Relaxed crystal structures

NbNi3Se5 (P4/mmm), relaxed in r2SCAN+rVV10:
{"group": "P4/mmm", "cell": {"a": 3.425, "c": 13.018}, "sites": [["Ni", "1a", 0, 0, 0], ["Ni", "2h", 0.5, 0.5, 0.2007], ["Nb", "1b", 0, 0, 0.5], ["Se", "1c", 0.5, 0.5, 0], ["Se", "2g", 0, 0, 0.1819], ["Se", "2h", 0.5, 0.5, 0.387]]}

NbNi3Se5 (P21/m), relaxed in r2SCAN+rVV10:
{"group": "P2_1/m", "cell": {"a": 7.578, "b": 3.382, "c": 13.517, "beta": 107.66}, "sites": [["Nb", "2e", 0.8864, 0.75, 0.7355], ["Ni", "2e", 0.8109, 0.75, 0.9277], ["Ni", "2e", 0.537, 0.75, 0.7837], ["Ni", "2e", 0.0325, 0.25, 0.608], ["Se", "2e", 0.5759, 0.25, 0.9148], ["Se", "2e", 1.0179, 0.25, 0.8883], ["Se", "2e", 0.6013, 0.25, 0.6706], ["Se", "2e", 0.209, 0.75, 0.7104], ["Se", "2e", 0.8179, 0.75, 0.5317]]}

NbNi3Se5 (Pmn21), relaxed in r2SCAN+rVV10:
{"group": "Pmn2_1", "cell": {"a": 3.547, "b": 14.55, "c": 6.125}, "sites": [["Nb", "2a", 0, -0.0005, 0], ["Ni", "2a", 0, 0.213, 0.0045], ["Ni", "2a", 0, 0.4064, -0.0017], ["Ni", "2a", 0, 0.6045, 0.0134], ["Se", "2a", 0, 0.1125, 0.3373], ["Se", "2a", 0, 0.8866, 0.3301], ["Se", "2a", 0, 0.3118, 0.6782], ["Se", "2a", 0, 0.6902, 0.6666], ["Se", "2a", 0, 0.4894, 0.342]]}

NbNi3Se5 (C2/m), relaxed in r2SCAN+rVV10:
{"group": "C2/m", "cell": {"a": 12.978, "b": 3.566, "c": 13.683, "beta": 95.66}, "sites": [["Nb", "4i", 0.7833, 0, 0.9217], ["Ni", "2a", 0, 0, 0], ["Ni", "2c", 0, 0, 0.5], ["Ni", "4i", 0.8013, 0, 0.3915], ["Ni", "4i", 0.5933, 0, 0.3021], ["Se", "4i", 0.8566, 0, 0.1064], ["Se", "4i", 0.2256, 0, 0.2792], ["Se", "4i", 0.6358, 0, 0.4882], ["Se", "4i", 0.0276, 0, 0.675], ["Se", "4i", 0.4274, 0, 0.8836]]}

NbNi3Se5 (P21/m), relaxed in r2SCAN+rVV10:
{"group": "P2_1/m", "cell": {"a": 6.181, "b": 3.57, "c": 58.565, "beta": 89.99}, "sites": [["Nb", "2e", 0.25, 0.25, 0.0539], ["Nb", "2e", 0.7499, 0.75, 0.0539], ["Nb", "2e", 0.2381, 0.25, 0.1608], ["Nb", "2e", 0.7621, 0.75, 0.1611], ["Ni", "2e", 0.2504, 0.25, 0.2134], ["Ni", "2e", 0.2558, 0.25, 0.2609], ["Ni", "2e", 0.7428, 0.75, 0.2587], ["Ni", "2e", 0.2488, 0.25, 0.3084], ["Ni", "2e", 0.7522, 0.75, 0.3079], ["Ni", "2e", 0.2504, 0.25, 0.356], ["Ni", "2e", 0.7501, 0.75, 0.356], ["Ni", "2e", 0.25, 0.25, 0.4039], ["Ni", "2e", 0.7499, 0.75, 0.404], ["Ni", "2e", 0.25, 0.25, 0.452], ["Ni", "2e", 0.75, 0.75, 0.452], ["Ni", "2e", 0.25, 0.25, 0.5], ["Se", "2e", 0.5834, 0.25, 0.0259], ["Se", "2e", 0.0832, 0.75, 0.0259], ["Se", "2e", 0.583, 0.25, 0.0819], ["Se", "2e", 0.0834, 0.75, 0.0819], ["Se", "2e", 0.9162, 0.25, 0.1327], ["Se", "2e", 0.4182, 0.75, 0.1338], ["Se", "2e", 0.9119, 0.25, 0.1896], ["Se", "2e", 0.4189, 0.75, 0.1885], ["Se", "2e", 0.5769, 0.25, 0.2378], ["Se", "2e", 0.0865, 0.75, 0.2374], ["Se", "2e", 0.9149, 0.25, 0.2833], ["Se", "2e", 0.4177, 0.75, 0.2854], ["Se", "2e", 0.585, 0.25, 0.3321], ["Se", "2e", 0.0824, 0.75, 0.3322], ["Se", "2e", 0.9167, 0.25, 0.3801], ["Se", "2e", 0.4168, 0.75, 0.38], ["Se", "2e", 0.5833, 0.25, 0.428], ["Se", "2e", 0.0834, 0.75, 0.428], ["Se", "2e", 0.9167, 0.25, 0.476], ["Se", "2e", 0.4166, 0.75, 0.476]]}

NbNi3Se5 (P-3), relaxed in r2SCAN+rVV10:
{"group": "P-3", "cell": {"a": 6.154, "c": 28.987}, "sites": [["Nb", "2c", 0, 0, 0.1062], ["Nb", "2d", "1/3", "2/3", 0.1063], ["Nb", "2d", "1/3", "2/3", 0.8941], ["Ni", "1a", 0, 0, 0], ["Ni", "2d", "1/3", "2/3", 0.2107], ["Ni", "2c", 0, 0, 0.3037], ["Ni", "2d", "1/3", "2/3", 0.3093], ["Ni", "2d", "1/3", "2/3", 0.6965], ["Ni", "2c", 0, 0, 0.4033], ["Ni", "2d", "1/3", "2/3", 0.4033], ["Ni", "2d", "1/3", "2/3", 0.5966], ["Ni", "1b", 0, 0, 0.5], ["Ni", "2d", "1/3", "2/3", 0.5005], ["Se", "6g", 0.3356, -0.0007, 0.0496], ["Se", "6g", 0.3335, 0.0049, 0.1624], ["Se", "6g", 0.6567, -0.0102, 0.262], ["Se", "6g", 0.3335, 0.0048, 0.3553], ["Se", "6g", 0.6659, -0.0011, 0.4517]]}

NbNi3Se5 (P3m1), relaxed in r2SCAN+rVV10:
{"group": "P3m1", "cell": {"a": 3.551, "c": 14.512}, "sites": [["Nb", "1a", 0, 0, 0], ["Ni", "1a", 0, 0, 0.2163], ["Ni", "1a", 0, 0, 0.4089], ["Ni", "1a", 0, 0, 0.6025], ["Se", "1b", "1/3", "2/3", 0.8887], ["Se", "1b", "1/3", "2/3", 0.1157], ["Se", "1c", "2/3", "1/3", 0.3115], ["Se", "1b", "1/3", "2/3", 0.5028], ["Se", "1c", "2/3", "1/3", 0.6867]]}

NbNi3Se5 (C2/m), relaxed in r2SCAN+rVV10:
{"group": "C2/m", "cell": {"a": 31.349, "b": 3.587, "c": 5.699, "beta": 90.46}, "sites": [["Nb", "4i", 0.207, 0, -0.0007], ["Ni", "2a", 0, 0, 0], ["Ni", "2c", 0, 0, 0.5], ["Ni", "4i", 0.5996, 0, 0.0068], ["Ni", "4i", 0.6014, 0, 0.5054], ["Se", "4i", 0.0665, 0, 0.2572], ["Se", "4i", 0.269, 0, 0.2934], ["Se", "4i", 0.4666, 0, 0.2482], ["Se", "4i", 0.6668, 0, 0.2504], ["Se", "4i", 0.8678, 0, 0.2405]]}

NbNi3Se5 (C2/m), relaxed in r2SCAN+rVV10:
{"group": "C2/m", "cell": {"a": 6.237, "b": 18.02, "c": 5.759, "beta": 90.71}, "sites": [["Nb", "4g", 0, 0.0857, 0], ["Ni", "4g", 0, 0.2979, 0], ["Ni", "4h", 0, 0.2974, 0.5], ["Ni", "2b", 0, 0.5, 0], ["Ni", "2d", 0, 0.5, 0.5], ["Se", "4i", 0.8334, 0, 0.291], ["Se", "8j", 0.343, 0.1005, 0.25], ["Se", "8j", 0.3324, 0.3, 0.2471]]}

NbNi3Se5 (Pnma), relaxed in r2SCAN+rVV10:
{"group": "Pnma", "cell": {"a": 28.225, "b": 3.556, "c": 6.272}, "sites": [["Nb", "4c", 0.9979, 0.25, 0.1904], ["Ni", "4c", 0.1031, 0.25, 0.2706], ["Ni", "4c", 0.2035, 0.25, 0.2712], ["Ni", "4c", 0.3039, 0.25, 0.2582], ["Se", "4c", 0.064, 0.25, 0.9045], ["Se", "4c", 0.4509, 0.25, 0.9187], ["Se", "4c", 0.1549, 0.25, 0.5838], ["Se", "4c", 0.3453, 0.25, 0.6076], ["Se", "4c", 0.2446, 0.25, 0.9282]]}

NbNi3Se5 (P21/m), relaxed in r2SCAN+rVV10:
{"group": "P2_1/m", "cell": {"a": 6.87, "b": 3.403, "c": 14.256, "beta": 92.73}, "sites": [["Nb", "2e", 0.8237, 0.75, 0.266], ["Ni", "2e", 0.9623, 0.75, 0.0735], ["Ni", "2e", 0.607, 0.75, 0.0954], ["Ni", "2e", 0.8783, 0.25, 0.4256], ["Se", "2e", 0.7224, 0.25, -0.0057], ["Se", "2e", 0.0591, 0.25, 0.1876], ["Se", "2e", 0.5445, 0.25, 0.2109], ["Se", "2e", 0.107, 0.75, 0.3976], ["Se", "2e", 0.6434, 0.75, 0.4162]]}

NbNi3Se5 (P21/m), no spin, relaxed in r2SCAN+rVV10:
{"group": "P2_1/m", "cell": {"a": 6.161, "b": 3.564, "c": 56.836, "beta": 90.03}, "sites": [["Nb", "2e", 0.2384, 0.25, 0.0548], ["Nb", "2e", 0.761, 0.75, 0.0548], ["Nb", "2e", 0.2362, 0.25, 0.1642], ["Nb", "2e", 0.7607, 0.75, 0.1647], ["Ni", "2e", 0.2527, 0.25, 0.2173], ["Ni", "2e", 0.2624, 0.25, 0.2646], ["Ni", "2e", 0.7408, 0.75, 0.2623], ["Ni", "2e", 0.2503, 0.25, 0.3115], ["Ni", "2e", 0.7538, 0.75, 0.3108], ["Ni", "2e", 0.2521, 0.25, 0.3584], ["Ni", "2e", 0.75, 0.75, 0.3582], ["Ni", "2e", 0.2508, 0.25, 0.4056], ["Ni", "2e", 0.7512, 0.75, 0.4055], ["Ni", "2e", 0.2505, 0.25, 0.4528], ["Ni", "2e", 0.7506, 0.75, 0.4528], ["Ni", "2e", 0.2498, 0.25, 0.5001], ["Se", "2e", 0.5806, 0.25, 0.0267], ["Se", "2e", 0.0852, 0.75, 0.0256], ["Se", "2e", 0.581, 0.25, 0.0829], ["Se", "2e", 0.085, 0.75, 0.0841], ["Se", "2e", 0.9137, 0.25, 0.1354], ["Se", "2e", 0.417, 0.75, 0.1365], ["Se", "2e", 0.9104, 0.25, 0.194], ["Se", "2e", 0.4168, 0.75, 0.1926], ["Se", "2e", 0.5807, 0.25, 0.2413], ["Se", "2e", 0.0892, 0.75, 0.2418], ["Se", "2e", 0.9161, 0.25, 0.2863], ["Se", "2e", 0.4198, 0.75, 0.2886], ["Se", "2e", 0.5851, 0.25, 0.3348], ["Se", "2e", 0.0835, 0.75, 0.3346], ["Se", "2e", 0.9177, 0.25, 0.3819], ["Se", "2e", 0.4178, 0.75, 0.3819], ["Se", "2e", 0.5842, 0.25, 0.4292], ["Se", "2e", 0.0841, 0.75, 0.4291], ["Se", "2e", 0.9173, 0.25, 0.4764], ["Se", "2e", 0.4169, 0.75, 0.4764]]}

NbNi3Se5 (Cm), relaxed in r2SCAN+rVV10:
{"group": "Cm", "cell": {"a": 15.686, "b": 3.484, "c": 12.992, "beta": 112.01}, "sites": [["Ni", "2a", 0, 0, 0], ["Ni", "2a", 0.0161, 0, 0.6609], ["Ni", "2a", 0.1743, 0, 0.4068], ["Ni", "2a", 0.3847, 0, 0.8691], ["Ni", "2a", 0.7504, 0, 0.0727], ["Ni", "2a", 0.7691, 0, 0.7376], ["Nb", "2a", 0.1733, 0, 0.1918], ["Nb", "2a", 0.5934, 0, 0.536], ["Se", "2a", 0.0226, 0, 0.3792], ["Se", "2a", 0.1479, 0, 0.9822], ["Se", "2a", 0.2336, 0, 0.6], ["Se", "2a", 0.3332, 0, 0.19], ["Se", "2a", 0.4346, 0, 0.5445], ["Se", "2a", 0.5358, 0, 0.1396], ["Se", "2a", 0.6181, 0, 0.7473], ["Se", "2a", 0.7496, 0, 0.3563], ["Se", "2a", 0.8348, 0, 0.9492], ["Se", "2a", 0.9335, 0, 0.787]]}
